Relaxed structures: Fm-3m PbS(100) on P42/mnm MgF2(100)

3 cells of PbS(100) on 4 of MgF2(100), with [001] along [001]; the film is strained by +2.9% and +1.8% in the plane and −0.5% along its normal. The learned potential PET-MAD placed the film on the substrate, for up to three pairs of terminations. DFT then relaxed up to 6 Å on each side of the interface, with the rest of the substrate held and the rest of the film rigid, and the same atoms of each slab alone.

The interface (64 F, 32 Mg, 24 Pb and 24 S atoms), relaxed in r2SCAN+rVV10:
144
Lattice="-6.0533 0 0 -3.0267 -9.1727 0 0 0 56" pbc="T T F"
F -6.054 -7.535 7.262
F -3.028 -7.535 7.262
F -6.054 -2.948 7.262
F -3.028 -2.948 7.262
Mg -7.567 -6.936 8.244
Mg -4.541 -6.936 8.244
Mg -4.541 -2.35 8.244
Mg -1.514 -2.35 8.244
F -6.054 -5.865 9.091
F -3.027 -5.865 9.091
F -6.054 -1.279 9.091
F -3.027 -1.279 9.091
F -7.567 -8.22 9.704
F -4.541 -8.22 9.704
F -4.541 -3.634 9.704
F -1.514 -3.634 9.704
Mg -6.054 -9.17 10.582
Mg -3.027 -9.17 10.582
Mg -6.054 -4.583 10.582
Mg -3.027 -4.583 10.582
F -7.567 -5.513 11.471
F -4.54 -5.513 11.471
F -4.54 -0.927 11.471
F -1.514 -0.927 11.471
F -6.053 -7.798 11.992
F -3.027 -7.798 11.992
F -6.053 -3.212 11.992
F -3.027 -3.212 11.992
Mg -7.567 -6.88 12.892
Mg -4.54 -6.88 12.892
Mg -4.54 -2.293 12.892
Mg -1.513 -2.293 12.892
F -6.053 -5.975 13.797
F -3.027 -5.975 13.797
F -6.053 -1.388 13.797
F -3.027 -1.388 13.797
F -7.567 -8.268 14.28
F -4.54 -8.268 14.28
F -4.54 -3.682 14.28
F -1.513 -3.682 14.28
Mg -6.053 -4.586 15.185
Mg -3.027 -4.586 15.185
Mg -3.027 0 15.185
Mg 0 0 15.185
F -7.567 -5.491 16.09
F -4.54 -5.491 16.09
F -4.54 -0.905 16.09
F -1.513 -0.905 16.09
F -6.053 -7.784 16.574
F -3.027 -7.784 16.574
F -6.053 -3.198 16.574
F -3.027 -3.198 16.574
Mg -7.567 -6.88 17.478
Mg -4.54 -6.88 17.478
Mg -4.54 -2.293 17.478
Mg -1.513 -2.293 17.478
F -6.053 -5.975 18.383
F -3.027 -5.975 18.383
F -6.053 -1.388 18.383
F -3.027 -1.388 18.383
F -7.567 -8.268 18.867
F -4.54 -8.268 18.867
F -4.54 -3.682 18.867
F -1.513 -3.682 18.867
Mg -6.053 -4.586 19.772
Mg -3.027 -4.586 19.772
Mg -3.027 0 19.772
Mg 0 0 19.772
F -7.57 -5.516 20.657
F -4.537 -5.516 20.657
F -4.542 -0.927 20.667
F -1.511 -0.928 20.667
F -6.054 -7.824 21.213
F -3.026 -7.816 21.206
F -6.052 -3.236 21.231
F -3.026 -3.223 21.214
Mg -7.573 -6.874 22.085
Mg -4.533 -6.873 22.084
Mg -4.531 -2.278 22.104
Mg -1.522 -2.279 22.103
F -6.053 -5.907 22.894
F -3.026 -5.899 22.943
F -6.054 -1.333 22.956
F -3.026 -1.292 22.954
F -7.588 -8.13 23.606
F -4.522 -8.13 23.599
F -4.517 -3.548 23.615
F -1.531 -3.549 23.615
Mg -6.049 -4.634 24.333
Mg -6.054 -9.155 24.425
Mg -6.057 -0.081 24.429
Mg -3.024 -4.677 24.468
F -7.508 -5.374 25.299
F -4.59 -5.375 25.299
F -4.517 -0.736 25.345
F -1.541 -0.708 25.358
S -6.236 -7.962 27.927
Pb -3.208 -1.611 27.928
Pb -3.006 -7.654 27.951
Pb -6.119 -4.746 28.039
S -6.03 -1.937 28.015
S -2.997 -4.872 28.052
S -3.116 -7.891 30.688
Pb -6.092 -7.857 30.763
S -6.084 -4.865 30.814
Pb -3.076 -4.736 30.814
S -3.071 -1.766 30.752
Pb -6.124 -1.724 30.752
S -6.101 -7.884 33.838
Pb -3.074 -7.884 33.838
Pb -6.101 -4.827 33.838
S -3.074 -4.827 33.838
S -6.101 -1.769 33.838
Pb -3.074 -1.769 33.838
Pb -6.101 -7.884 36.794
S -3.074 -7.884 36.794
S -6.101 -4.827 36.794
Pb -3.074 -4.827 36.794
Pb -6.101 -1.769 36.794
S -3.074 -1.769 36.794
S -6.101 -7.884 39.75
Pb -3.074 -7.884 39.75
Pb -6.101 -4.827 39.75
S -3.074 -4.827 39.75
S -6.101 -1.769 39.75
Pb -3.074 -1.769 39.75
Pb -6.101 -7.884 42.706
S -3.074 -7.884 42.706
S -6.101 -4.827 42.706
Pb -3.074 -4.827 42.706
Pb -6.101 -1.769 42.706
S -3.074 -1.769 42.706
S -6.081 -7.921 45.845
Pb -3.065 -7.893 45.803
S -3.055 -4.864 45.845
Pb -6.092 -4.835 45.803
S -6.081 -1.806 45.845
Pb -3.065 -1.778 45.803
S -3.044 -8.007 48.559
Pb -6.138 -7.767 48.596
S -6.07 -4.949 48.559
Pb -3.111 -4.71 48.596
S -3.044 -1.891 48.559
Pb -6.138 -1.652 48.596

The strained slab of Fm-3m PbS(100) alone (24 Pb and 24 S atoms), relaxed in r2SCAN+rVV10:
48
Lattice="-6.0533 0 0 -3.0267 -9.1727 0 0 0 34.56" pbc="T T F"
S -6.243 -8.001 6.993
Pb -2.978 -7.751 6.956
S -2.924 -4.923 6.996
Pb -6.14 -4.71 6.962
S -6.007 -1.888 6.993
Pb -3.176 -1.656 6.955
S -3.095 -7.909 9.72
S -6.05 -4.852 9.72
S -3.052 -1.794 9.716
Pb -6.095 -7.87 9.755
Pb -3.052 -4.812 9.757
Pb -6.103 -1.752 9.752
S -6.097 -7.862 12.848
Pb -3.07 -7.862 12.848
Pb -6.097 -4.804 12.848
S -3.07 -4.804 12.848
S -6.097 -1.747 12.848
Pb -3.07 -1.747 12.848
Pb -6.097 -7.862 15.803
S -3.07 -7.862 15.803
S -6.097 -4.804 15.803
Pb -3.07 -4.804 15.803
Pb -6.097 -1.747 15.803
S -3.07 -1.747 15.803
S -6.097 -7.862 18.759
Pb -3.07 -7.862 18.759
Pb -6.097 -4.804 18.759
S -3.07 -4.804 18.759
S -6.097 -1.747 18.759
Pb -3.07 -1.747 18.759
Pb -6.097 -7.862 21.715
S -3.07 -7.862 21.715
S -6.097 -4.804 21.715
Pb -3.07 -4.804 21.715
Pb -6.097 -1.747 21.715
S -3.07 -1.747 21.715
Pb -3.061 -7.871 24.812
Pb -6.087 -4.813 24.812
Pb -3.061 -1.756 24.812
S -6.077 -7.899 24.854
S -3.05 -4.842 24.854
S -6.077 -1.784 24.854
S -3.039 -7.984 27.568
Pb -6.133 -7.745 27.605
S -6.066 -4.927 27.568
Pb -3.107 -4.687 27.605
S -3.039 -1.869 27.568
Pb -6.133 -1.63 27.605
